Relaxed structures from a DFT study of an adlayer of Cp on Si-terminated TaSi2(10-12)

They can include metastable forms and reference structures, such as a clean host or a free molecule. Learned potentials proposed many of the starting structures, and made any amorphous part.

A slab (C40H40Si60Ta27), relaxed in rev-vdW-DF2 with the first 45 atoms held:
167
Lattice="14.3049 0 0 -4.6427 10.6756 0 0 0 25" pbc="T T F"
Si 10.787 1.638 6
Si 6.519 2.264 6.038
Si -0.298 5.197 6
Si 9.74 5.822 6.038
Si 2.923 8.755 6
Si -1.344 9.381 6.038
Si 13.721 0.529 6.488
Si 2.636 4.087 6.488
Si 5.857 7.646 6.488
Ta 8.317 0.564 6.88
Si 4.068 1.101 6.86
Ta 11.538 4.123 6.88
Si 7.289 4.66 6.86
Ta 0.454 7.681 6.88
Si 10.509 8.218 6.86
Ta 0.257 3.004 7.31
Ta 3.478 6.563 7.31
Ta 6.698 10.121 7.31
Ta 1.67 0.107 7.74
Ta 4.891 3.665 7.74
Ta 8.112 7.224 7.74
Si 9.069 3.049 7.759
Si -2.015 6.607 7.759
Si 1.205 10.166 7.759
Si 12.182 1.921 8.132
Si 1.098 5.48 8.132
Si 4.319 9.038 8.132
Si 6.761 2.045 8.581
Si 2.493 2.671 8.62
Si 9.981 5.604 8.581
Si 5.714 6.229 8.62
Si -1.103 9.162 8.581
Si 8.935 9.788 8.62
Si 9.695 0.936 9.069
Si -1.389 4.494 9.069
Si 1.831 8.053 9.069
Si 0.042 1.508 9.442
Si 3.263 5.067 9.442
Si 6.483 8.625 9.442
Ta 4.291 0.971 9.461
Ta 7.512 4.53 9.461
Ta 10.733 8.088 9.461
Ta 10.536 3.411 9.891
Ta -0.548 6.97 9.891
Ta 2.672 10.528 9.891
Ta 11.951 0.519 10.294
Si 5.047 3.447 10.305
Ta 0.87 4.077 10.285
Si 8.279 7.015 10.324
Ta 4.097 7.634 10.287
Si -2.8 10.569 10.318
Si 8.19 2.333 10.674
Si 11.4 5.883 10.675
Si 0.307 9.446 10.67
Si 12.789 3.09 11.13
Si 1.713 6.647 11.127
Si 4.917 10.183 11.137
Si 2.67 2.441 11.291
Si 5.908 6.033 11.31
Si 9.098 9.574 11.29
Si -2.215 8.483 11.726
Si 5.613 1.355 11.799
Si 8.887 4.938 11.816
Ta 0.258 1.399 11.995
Ta 3.501 4.994 11.991
Ta 6.698 8.533 12.025
Si 10.373 1.924 12.147
Si -0.662 5.391 12.153
Si 2.532 8.987 12.215
Ta 6.558 3.775 12.336
Ta 3.288 0.201 12.436
Ta 9.801 7.35 12.362
Ta 7.933 0.872 12.719
Ta 0.067 7.965 12.716
Ta 11.191 4.454 12.811
Si 12.14 0.373 12.917
Si 1.143 3.891 12.907
Si 4.333 7.449 12.928
Si 4.204 2.832 13.18
Si -3.703 9.841 13.22
Si 7.444 6.357 13.307
Si -2.075 6.766 13.502
Si 8.878 3.093 13.625
Si 1.006 10.222 13.588
Si 12.979 2.698 13.664
Si 1.897 6.4 13.741
Si 5.178 10.04 13.747
H 9.636 7.768 14.515
H -1.282 10.619 14.643
H 11.732 4.246 14.806
C 10.077 8.785 14.834
H 6.215 3.789 14.945
H 8.565 5.169 14.896
C 3.093 0.978 14.953
C 4.027 2.13 14.982
C 7.583 5.624 15.148
H 5.088 1.866 15.157
H 8.047 9.723 15.232
H 10.294 2.181 15.317
C 10.712 4.315 15.281
H 0.003 1.791 15.352
C 9.783 3.158 15.405
H 7.612 1.291 15.486
C -0.858 2.458 15.541
H 2.086 9.388 15.491
C 1.431 10.285 15.508
C 6.578 4.61 15.572
H -2.179 8.094 15.594
H 3.989 9.208 15.572
C 9.026 9.472 15.63
H 0.238 4.424 15.744
H 2.114 4.959 15.666
C 2.089 6.063 15.673
H 6.102 7.684 15.68
C 5.008 9.642 15.668
C -3.135 8.557 15.829
C 2.095 1.212 15.875
H 4.325 6.394 15.892
C 6.774 0.822 16.006
C 3.482 3.018 16.003
H 1.291 0.529 16.123
C -0.439 3.715 16.2
C 5.89 8.598 16.217
H 3.91 3.98 16.265
C 3.327 6.627 16.256
H 12.006 0.895 16.36
C 10.606 5.093 16.41
H -0.057 6.436 16.378
C 7.803 6.426 16.374
H -0.365 9.255 16.449
C 12.51 1.843 16.509
C 2.347 2.453 16.532
C 1.005 6.622 16.529
H 8.518 7.24 16.455
C 0.343 10.078 16.497
H 11.186 5.99 16.622
C 9.639 0.009 16.729
H 9.079 0.927 16.704
C 9.131 3.366 16.706
C 6.228 4.842 16.87
C 9.462 9.632 16.911
C -3.523 9.054 17.036
H 8.375 2.725 17.145
C 6.182 1.239 17.161
H 1.725 2.879 17.317
C 9.651 4.49 17.293
C 3.005 7.417 17.321
C -1.033 3.802 17.422
C 7.003 5.947 17.368
C 5.08 0.353 17.469
H 5.521 4.269 17.466
C 1.565 7.401 17.495
C 6.317 8.968 17.455
C 12.433 2.633 17.617
H 6.45 2.116 17.748
H 8.913 10.127 17.71
C 5.752 10.259 17.776
H 3.71 7.973 17.939
H -2.917 9.061 17.943
H -0.912 4.62 18.133
H 6.989 8.415 18.105
H 4.426 0.454 18.335
H 9.396 4.87 18.28
H 1.03 7.953 18.266
H 6.97 6.297 18.399
H 11.826 2.437 18.501
H 10.557 0.13 18.706

A slab (C40H40Si60Ta27), relaxed in rev-vdW-DF2 with the first 45 atoms held:
167
Lattice="14.3049 0 0 -4.6427 10.6756 0 0 0 25" pbc="T T F"
Si 10.787 1.638 6
Si 6.519 2.264 6.038
Si -0.298 5.197 6
Si 9.74 5.822 6.038
Si 2.923 8.755 6
Si -1.344 9.381 6.038
Si 13.721 0.529 6.488
Si 2.636 4.087 6.488
Si 5.857 7.646 6.488
Ta 8.317 0.564 6.88
Si 4.068 1.101 6.86
Ta 11.538 4.123 6.88
Si 7.289 4.66 6.86
Ta 0.454 7.681 6.88
Si 10.509 8.218 6.86
Ta 0.257 3.004 7.31
Ta 3.478 6.563 7.31
Ta 6.698 10.121 7.31
Ta 1.67 0.107 7.74
Ta 4.891 3.665 7.74
Ta 8.112 7.224 7.74
Si 9.069 3.049 7.759
Si -2.015 6.607 7.759
Si 1.205 10.166 7.759
Si 12.182 1.921 8.132
Si 1.098 5.48 8.132
Si 4.319 9.038 8.132
Si 6.761 2.045 8.581
Si 2.493 2.671 8.62
Si 9.981 5.604 8.581
Si 5.714 6.229 8.62
Si -1.103 9.162 8.581
Si 8.935 9.788 8.62
Si 9.695 0.936 9.069
Si -1.389 4.494 9.069
Si 1.831 8.053 9.069
Si 0.042 1.508 9.442
Si 3.263 5.067 9.442
Si 6.483 8.625 9.442
Ta 4.291 0.971 9.461
Ta 7.512 4.53 9.461
Ta 10.733 8.088 9.461
Ta 10.536 3.411 9.891
Ta -0.548 6.97 9.891
Ta 2.672 10.528 9.891
Ta 11.951 0.519 10.294
Si 5.047 3.447 10.307
Ta 0.87 4.076 10.285
Si 8.278 7.014 10.324
Ta 4.097 7.634 10.287
Si -2.8 10.569 10.318
Si 8.189 2.333 10.674
Si 11.4 5.883 10.675
Si 0.307 9.446 10.67
Si 12.79 3.091 11.13
Si 1.713 6.647 11.127
Si 4.917 10.182 11.137
Si 2.67 2.439 11.292
Si 5.907 6.031 11.31
Si 9.097 9.573 11.289
Si -2.215 8.482 11.726
Si 5.612 1.355 11.8
Si 8.886 4.937 11.815
Ta 0.257 1.399 11.996
Ta 3.5 4.992 11.991
Ta 6.697 8.532 12.025
Si 10.374 1.922 12.145
Si -0.662 5.39 12.154
Si 2.532 8.985 12.213
Ta 6.557 3.774 12.339
Ta 3.288 0.199 12.437
Ta 9.8 7.35 12.362
Ta 7.933 0.871 12.719
Ta 0.066 7.964 12.715
Ta 11.19 4.454 12.809
Si 12.14 0.372 12.918
Si 1.142 3.889 12.906
Si 4.332 7.448 12.929
Si 4.202 2.831 13.183
Si -3.706 9.838 13.22
Si 7.442 6.355 13.303
Si -2.075 6.766 13.501
Si 8.882 3.09 13.623
Si 1.008 10.22 13.586
Si 12.972 2.696 13.664
Si 1.896 6.398 13.74
Si 5.178 10.04 13.748
H 9.631 7.763 14.513
H -1.269 10.608 14.633
H 11.729 4.255 14.807
C 10.071 8.78 14.834
C 3.095 0.968 14.936
H 6.246 3.749 14.92
H 8.568 5.173 14.891
C 4.023 2.123 14.985
C 7.578 5.612 15.14
H 5.085 1.864 15.166
H 8.04 9.716 15.231
H 10.299 2.184 15.317
C 10.709 4.319 15.283
H 0.003 1.804 15.354
C 9.784 3.158 15.405
H 7.622 1.263 15.499
C -0.862 2.466 15.542
C 6.584 4.581 15.548
H 2.076 9.371 15.488
C 1.427 10.272 15.508
H -2.186 8.089 15.595
H 3.984 9.223 15.578
C 9.018 9.464 15.63
H 0.22 4.441 15.731
H 2.101 4.955 15.665
C 2.085 6.058 15.673
H 6.079 7.675 15.675
C 5.008 9.644 15.67
C 2.085 1.19 15.849
C -3.142 8.551 15.83
H 4.323 6.372 15.891
C 6.778 0.802 16.013
C 3.461 3.001 16.006
H 1.28 0.503 16.081
C -0.448 3.728 16.194
C 5.879 8.59 16.215
H 3.879 3.964 16.279
C 3.328 6.611 16.256
H 12.016 0.897 16.373
C 10.595 5.098 16.409
H -0.057 6.448 16.377
C 7.773 6.411 16.371
H -0.378 9.249 16.44
C 12.515 1.849 16.516
C 2.324 2.426 16.519
C 1.006 6.625 16.529
H 8.474 7.236 16.461
C 0.334 10.068 16.493
H 11.17 5.998 16.623
C 9.654 0.01 16.733
H 9.106 0.935 16.713
C 9.127 3.366 16.702
C 6.215 4.804 16.843
C 9.452 9.622 16.912
C -3.532 9.046 17.038
H 8.371 2.722 17.139
C 6.184 1.218 17.168
H 1.69 2.844 17.299
C 9.639 4.493 17.29
C 3.012 7.403 17.322
C -1.038 3.816 17.417
H 5.514 4.215 17.43
C 6.967 5.918 17.354
C 5.074 0.339 17.468
C 1.572 7.399 17.496
C 6.313 8.952 17.453
C 12.437 2.643 17.621
H 8.902 10.114 17.712
H 6.458 2.089 17.762
C 5.764 10.249 17.778
H 3.721 7.954 17.94
H -2.927 9.051 17.945
H -0.919 4.638 18.125
H 6.979 8.389 18.1
H 4.419 0.44 18.333
H 9.378 4.873 18.275
H 1.041 7.956 18.266
H 6.914 6.265 18.384
H 11.835 2.446 18.508
H 10.578 0.116 18.708

A slab (C40H40Si60Ta27), relaxed in rev-vdW-DF2 with the first 45 atoms held:
167
Lattice="14.3049 0 0 -4.6427 10.6756 0 0 0 25" pbc="T T F"
Si 10.787 1.638 6
Si 6.519 2.264 6.038
Si -0.298 5.197 6
Si 9.74 5.822 6.038
Si 2.923 8.755 6
Si -1.344 9.381 6.038
Si 13.721 0.529 6.488
Si 2.636 4.087 6.488
Si 5.857 7.646 6.488
Ta 8.317 0.564 6.88
Si 4.068 1.101 6.86
Ta 11.538 4.123 6.88
Si 7.289 4.66 6.86
Ta 0.454 7.681 6.88
Si 10.509 8.218 6.86
Ta 0.257 3.004 7.31
Ta 3.478 6.563 7.31
Ta 6.698 10.121 7.31
Ta 1.67 0.107 7.74
Ta 4.891 3.665 7.74
Ta 8.112 7.224 7.74
Si 9.069 3.049 7.759
Si -2.015 6.607 7.759
Si 1.205 10.166 7.759
Si 12.182 1.921 8.132
Si 1.098 5.48 8.132
Si 4.319 9.038 8.132
Si 6.761 2.045 8.581
Si 2.493 2.671 8.62
Si 9.981 5.604 8.581
Si 5.714 6.229 8.62
Si -1.103 9.162 8.581
Si 8.935 9.788 8.62
Si 9.695 0.936 9.069
Si -1.389 4.494 9.069
Si 1.831 8.053 9.069
Si 0.042 1.508 9.442
Si 3.263 5.067 9.442
Si 6.483 8.625 9.442
Ta 4.291 0.971 9.461
Ta 7.512 4.53 9.461
Ta 10.733 8.088 9.461
Ta 10.536 3.411 9.891
Ta -0.548 6.97 9.891
Ta 2.672 10.528 9.891
Ta 11.958 0.533 10.302
Si 5.067 3.455 10.328
Ta 0.867 4.077 10.286
Si 8.261 7.009 10.308
Ta 4.083 7.634 10.267
Si -2.804 10.588 10.313
Si 8.192 2.306 10.706
Si 11.407 5.868 10.683
Si 0.322 9.472 10.666
Si 1.707 6.638 11.132
Si 12.772 3.09 11.155
Si 5.899 5.989 11.208
Si 4.931 10.246 11.188
Si 2.693 2.481 11.29
Si 9.112 9.603 11.325
Si 5.689 1.395 11.72
Si 8.908 4.946 11.766
Si -2.217 8.55 11.769
Ta 0.282 1.443 11.97
Ta 3.475 4.962 12.005
Ta 6.702 8.539 12.01
Si 10.403 1.896 12.159
Si -0.717 5.474 12.161
Si 2.585 8.937 12.173
Ta 9.783 7.35 12.319
Ta 3.358 0.262 12.363
Ta 6.605 3.8 12.413
Ta 0.088 8.016 12.718
Ta 11.205 4.463 12.825
Si 4.356 7.265 12.844
Si 12.206 0.35 12.95
Ta 7.949 0.896 12.903
Si 1.027 3.895 12.895
Si 4.248 2.77 13.243
Si 7.348 6.342 13.154
Si -3.645 9.967 13.265
Si 1.063 10.302 13.417
Si 8.984 3.186 13.632
Si -2.146 6.777 13.595
Si 1.692 6.162 13.687
Si 4.717 9.428 13.73
Si 13.037 2.719 13.76
H 2.89 0.787 14.342
H 6.833 4.009 14.527
C 3.521 1.679 14.738
C 6.716 5.145 14.659
H 1.693 2.986 15.016
H -3.162 8.405 14.984
H 9.887 0.718 15.101
C 9.004 1.35 15.144
C -3.732 9.355 15.106
H 11.582 4.166 15.191
H 4.539 5.06 15.166
H 8.882 5.689 15.191
H 8.511 8.414 15.238
H 2.988 7.187 15.261
C 5.519 5.43 15.446
C 7.824 5.779 15.432
H -0.786 5.896 15.392
H -0.018 1.604 15.508
C 2.526 2.487 15.493
C -1.83 6.226 15.493
H 5.172 7.921 15.464
H 5.242 0.492 15.648
C 9.221 2.768 15.576
C 2.094 6.613 15.581
C 7.746 0.949 15.671
C -0.795 2.382 15.659
C 11.476 5.154 15.664
H 0.58 8.326 15.665
C 4.931 8.985 15.663
C 9.266 9.028 15.722
H 2.741 10.608 15.692
C 4.415 1.174 15.813
H 7.06 9.721 15.777
H 10.234 3.032 15.881
C -3.035 10.155 16.147
H -2.003 10.478 16.08
H 11.785 1.005 16.194
H 0.544 4.17 16.196
C 1.074 7.509 16.197
C 6.116 9.608 16.295
C 12.395 1.851 16.48
C 7.241 2.009 16.485
C 8.123 3.056 16.478
C -0.28 3.518 16.474
C 7.281 6.395 16.54
H 3.217 4.921 16.616
C 5.873 6.14 16.57
C -2.11 7.167 16.581
C 10.67 5.469 16.73
C 2.473 5.704 16.687
H 2.893 8.652 16.684
C 3.906 9.036 16.746
C 2.825 2.471 16.819
H -1.565 8.087 16.763
C 3.992 1.651 17.018
H 7.992 3.975 17.042
C 9.224 9.566 16.973
H 6.328 1.987 17.062
H 9.868 4.864 17.141
C -3.843 10.269 17.233
H 5.189 6.487 17.345
C 11.117 6.713 17.295
H 7.838 6.977 17.272
C 0.898 7.153 17.501
C 12.297 2.57 17.634
H 2.256 2.968 17.602
C -0.989 3.601 17.632
C 5.825 9.953 17.583
H 8.404 9.476 17.681
C 1.771 6.04 17.805
C 4.459 9.583 17.864
H 4.444 1.429 17.986
H 1.039 0.119 18.158
H 10.669 7.208 18.155
H 0.216 7.62 18.21
H 6.501 10.438 18.287
H 11.563 2.409 18.425
H -0.842 4.345 18.415
H 1.85 5.555 18.779
H 3.95 9.723 18.818

A slab (C40H40Si60Ta27), relaxed in rev-vdW-DF2 with the first 45 atoms held:
167
Lattice="14.3049 0 0 -4.6427 10.6756 0 0 0 25" pbc="T T F"
Si 10.787 1.638 6
Si 6.519 2.264 6.038
Si -0.298 5.197 6
Si 9.74 5.822 6.038
Si 2.923 8.755 6
Si -1.344 9.381 6.038
Si 13.721 0.529 6.488
Si 2.636 4.087 6.488
Si 5.857 7.646 6.488
Ta 8.317 0.564 6.88
Si 4.068 1.101 6.86
Ta 11.538 4.123 6.88
Si 7.289 4.66 6.86
Ta 0.454 7.681 6.88
Si 10.509 8.218 6.86
Ta 0.257 3.004 7.31
Ta 3.478 6.563 7.31
Ta 6.698 10.121 7.31
Ta 1.67 0.107 7.74
Ta 4.891 3.665 7.74
Ta 8.112 7.224 7.74
Si 9.069 3.049 7.759
Si -2.015 6.607 7.759
Si 1.205 10.166 7.759
Si 12.182 1.921 8.132
Si 1.098 5.48 8.132
Si 4.319 9.038 8.132
Si 6.761 2.045 8.581
Si 2.493 2.671 8.62
Si 9.981 5.604 8.581
Si 5.714 6.229 8.62
Si -1.103 9.162 8.581
Si 8.935 9.788 8.62
Si 9.695 0.936 9.069
Si -1.389 4.494 9.069
Si 1.831 8.053 9.069
Si 0.042 1.508 9.442
Si 3.263 5.067 9.442
Si 6.483 8.625 9.442
Ta 4.291 0.971 9.461
Ta 7.512 4.53 9.461
Ta 10.733 8.088 9.461
Ta 10.536 3.411 9.891
Ta -0.548 6.97 9.891
Ta 2.672 10.528 9.891
Ta 11.958 0.528 10.285
Si 5.065 3.462 10.322
Ta 0.875 4.083 10.288
Si 8.257 6.996 10.299
Ta 4.09 7.632 10.28
Si -2.806 10.582 10.314
Si 8.178 2.314 10.674
Si 11.411 5.885 10.687
Si 0.312 9.437 10.675
Si 1.682 6.633 11.147
Si 4.941 10.197 11.148
Si 12.788 3.092 11.156
Si 2.674 2.473 11.299
Si 5.896 5.994 11.3
Si 9.123 9.606 11.279
Si 5.66 1.359 11.729
Si 8.853 4.916 11.792
Si -2.211 8.497 11.81
Ta 0.276 1.448 11.995
Ta 3.477 4.98 12.015
Ta 6.735 8.537 11.996
Si 2.516 8.953 12.109
Si 10.392 1.848 12.155
Si -0.715 5.497 12.233
Ta 3.354 0.234 12.347
Ta 9.755 7.347 12.314
Ta 6.546 3.752 12.429
Ta 7.937 0.819 12.743
Ta 11.158 4.412 12.743
Ta 0.082 8.02 12.824
Si 12.23 0.353 12.911
Si 1.079 3.955 12.9
Si 4.355 7.51 12.882
Si 4.199 2.741 13.215
Si 7.445 6.36 13.226
Si -3.698 9.947 13.243
Si 1.129 10.326 13.509
Si 8.943 3.072 13.584
Si -2.323 6.699 13.619
Si 2.092 6.54 13.739
Si 13.025 2.866 13.815
Si 5.058 9.838 13.813
H 6.687 3.46 14.517
H 3.262 0.795 14.596
C 6.403 4.527 14.762
C 3.74 1.785 14.905
H 0.396 7.766 14.906
H -2.804 8.861 15.031
H 8.485 5.284 15.116
C 7.42 5.565 15.068
H 9.11 7.635 15.135
C -3.761 9.411 15.109
H 6.737 8.78 15.235
H 1.812 2.896 15.316
C -0.624 7.927 15.338
H 11.643 0.747 15.443
H 10.033 2.118 15.385
H 3.74 6.597 15.434
H 2.68 9.077 15.437
H 0.139 1.945 15.527
C 9.429 3.04 15.498
H 0.561 4.666 15.477
H -1.186 5.825 15.477
C -1.622 6.84 15.452
H 5.746 0.961 15.647
C 5.343 4.712 15.648
C 2.67 6.795 15.631
C 9.449 8.549 15.626
C 5.929 9.444 15.576
C 2.736 2.511 15.724
C -0.621 2.723 15.722
H 4.415 4.15 15.667
H 11.18 4.477 15.786
C 4.827 1.488 15.891
C 10.979 0.111 16.021
C -0.079 4.052 16.108
C 10.207 4.134 16.139
C 2.454 8.209 16.056
C -3.614 10.454 16.146
H 1.798 0.542 16.153
C 6.908 6.266 16.225
H 7.531 2.053 16.262
C 8.286 2.822 16.411
C -0.804 8.799 16.39
C 5.675 5.742 16.56
H -0.229 9.702 16.579
H 7.422 7.064 16.747
C -2.374 7.154 16.669
H 4.695 7.951 16.738
C 5.102 8.946 16.682
C 2.252 6.009 16.817
C 8.989 9.074 16.799
C 12.903 2.33 16.917
H 2.323 4.931 16.88
C 3.16 2.584 17.015
H 12.482 1.351 17.066
C 4.459 1.953 17.116
H 11.113 6.561 17.062
C 9.774 10.24 17.129
C 10.364 0.4 17.21
C -1.855 8.298 17.227
C 9.572 4.502 17.29
C 1.988 8.223 17.333
C -0.531 4.389 17.351
H 5.052 6.046 17.401
H 8.178 8.698 17.422
C 8.382 3.694 17.456
C 4.961 9.926 17.624
H 10.418 1.342 17.753
H 2.616 3.045 17.84
C 1.869 6.861 17.809
C -1.339 3.309 17.86
H -0.325 5.327 17.863
H 1.763 9.113 17.921
H -0.001 0.158 18.036
H 5.057 1.881 18.026
H 9.9 5.257 18.004
H -2.194 8.772 18.146
H 7.691 3.77 18.296
H 4.37 9.855 18.537
H 12.504 3.276 18.847
H 1.538 6.574 18.808

A slab (C45H45Si60Ta27), relaxed in rev-vdW-DF2 with the first 45 atoms held:
177
Lattice="14.3049 0 0 -4.6427 10.6756 0 0 0 25" pbc="T T F"
Si 10.787 1.638 6
Si 6.519 2.264 6.038
Si -0.298 5.197 6
Si 9.74 5.822 6.038
Si 2.923 8.755 6
Si -1.344 9.381 6.038
Si 13.721 0.529 6.488
Si 2.636 4.087 6.488
Si 5.857 7.646 6.488
Ta 8.317 0.564 6.88
Si 4.068 1.101 6.86
Ta 11.538 4.123 6.88
Si 7.289 4.66 6.86
Ta 0.454 7.681 6.88
Si 10.509 8.218 6.86
Ta 0.257 3.004 7.31
Ta 3.478 6.563 7.31
Ta 6.698 10.121 7.31
Ta 1.67 0.107 7.74
Ta 4.891 3.665 7.74
Ta 8.112 7.224 7.74
Si 9.069 3.049 7.759
Si -2.015 6.607 7.759
Si 1.205 10.166 7.759
Si 12.182 1.921 8.132
Si 1.098 5.48 8.132
Si 4.319 9.038 8.132
Si 6.761 2.045 8.581
Si 2.493 2.671 8.62
Si 9.981 5.604 8.581
Si 5.714 6.229 8.62
Si -1.103 9.162 8.581
Si 8.935 9.788 8.62
Si 9.695 0.936 9.069
Si -1.389 4.494 9.069
Si 1.831 8.053 9.069
Si 0.042 1.508 9.442
Si 3.263 5.067 9.442
Si 6.483 8.625 9.442
Ta 4.291 0.971 9.461
Ta 7.512 4.53 9.461
Ta 10.733 8.088 9.461
Ta 10.536 3.411 9.891
Ta -0.548 6.97 9.891
Ta 2.672 10.528 9.891
Ta 11.945 0.521 10.278
Si 5.054 3.464 10.3
Ta 0.87 4.074 10.291
Si 8.283 7.027 10.322
Ta 4.092 7.634 10.286
Si -2.808 10.569 10.286
Si 8.183 2.323 10.678
Si 11.398 5.877 10.678
Si 0.33 9.44 10.677
Si 12.786 3.074 11.144
Si 1.715 6.622 11.138
Si 9.115 9.591 11.228
Si 4.917 10.198 11.152
Si 2.697 2.497 11.334
Si 5.935 6.07 11.328
Si 5.64 1.4 11.807
Si 8.876 4.978 11.807
Si -2.172 8.489 11.755
Ta 0.292 1.439 11.98
Ta 3.543 4.997 11.984
Ta 6.735 8.578 11.987
Si -0.701 5.403 12.145
Si 10.365 1.866 12.178
Si 2.517 8.989 12.18
Ta 3.331 0.218 12.306
Ta 6.554 3.796 12.317
Ta 9.824 7.377 12.367
Ta 7.937 0.855 12.748
Ta 11.174 4.405 12.747
Ta 0.115 7.948 12.736
Si 12.205 0.332 12.896
Si 1.122 3.886 12.926
Si 4.333 7.434 12.91
Si -3.689 9.928 13.108
Si 4.222 2.837 13.311
Si 7.497 6.461 13.302
Si 8.868 3.162 13.565
Si -2.132 6.663 13.583
Si 0.993 10.263 13.573
Si 12.893 2.64 13.769
Si 1.84 6.18 13.762
Si 4.95 9.711 13.763
H 9.949 7.764 14.513
C 10.144 8.886 14.664
H 2.009 1.21 14.912
H 5.403 4.895 14.967
H -1.892 8.923 14.967
H 4.659 1.326 15.096
H 8.064 5.042 15.11
C 4.019 2.236 15.16
C 7.401 5.934 15.163
H 11.176 0.919 15.33
H 0.219 1.88 15.319
H 3.589 5.575 15.271
H 6.496 8.843 15.33
H 9.505 1.958 15.385
H -1.484 5.415 15.387
H 3.288 8.209 15.43
H 1.628 9.084 15.411
C -2.872 9.18 15.356
H 8.067 9.384 15.386
C 9.241 3.039 15.469
H 0.265 4.536 15.474
C -1.77 6.491 15.483
C 1.348 10.161 15.485
C 2.662 1.779 15.568
C -0.659 2.476 15.617
C 6.055 5.495 15.599
C 2.647 6.05 15.589
C 9.126 9.419 15.582
C 5.678 9.516 15.636
H 8.106 0.3 15.768
H 0.351 7.277 15.809
H 11.362 3.771 15.888
C 10.68 0.227 16.006
C 2.821 7.444 16.041
H 7.106 2.725 16.098
C -0.286 3.828 16.084
C 7.097 0.203 16.165
C 10.329 3.707 16.221
H 10.442 6.117 16.234
C -0.656 7.16 16.202
C 7.896 6.729 16.322
H -0.736 9.788 16.272
C 4.513 2.943 16.377
C 8.068 3.142 16.358
C 11.419 6.528 16.444
H 8.873 7.188 16.394
C 0.228 10.231 16.448
H 5.492 3.384 16.481
C -3.148 9.765 16.558
C 9.742 9.87 16.717
C 13.011 1.878 16.811
H 1.895 4.32 16.824
C 2.101 5.374 16.78
H 12.627 0.877 16.852
C 2.435 2.118 16.864
C 5.823 5.92 16.868
C 5.085 8.988 16.881
H 4.804 7.959 17.012
C 10.274 0.482 17.286
C 6.975 6.676 17.319
C 2.398 7.566 17.334
H -2.418 10.102 17.288
C 6.676 0.579 17.405
H 1.532 1.901 17.437
C 3.594 2.825 17.367
C -0.664 3.991 17.385
C 9.844 4.081 17.439
C 8.442 3.738 17.523
H 4.924 5.721 17.456
C -1.066 7.452 17.468
C 5.299 0.174 17.581
C -2.446 7.049 17.622
H 9.253 10.252 17.608
H 10.368 1.439 17.797
C 13.025 2.77 17.839
C 1.973 6.269 17.799
C 5.071 9.952 17.84
H 2.405 8.488 17.915
H -0.511 4.89 17.978
H 7.278 1.098 18.149
H 10.42 4.563 18.228
H -0.453 7.913 18.242
H 7.079 7.131 18.304
H 3.707 3.201 18.385
H 7.801 3.927 18.384
H 4.712 0.333 18.486
H -3.04 7.169 18.53
H 12.63 2.595 18.841
H 1.605 6.048 18.801
H 4.708 9.834 18.861
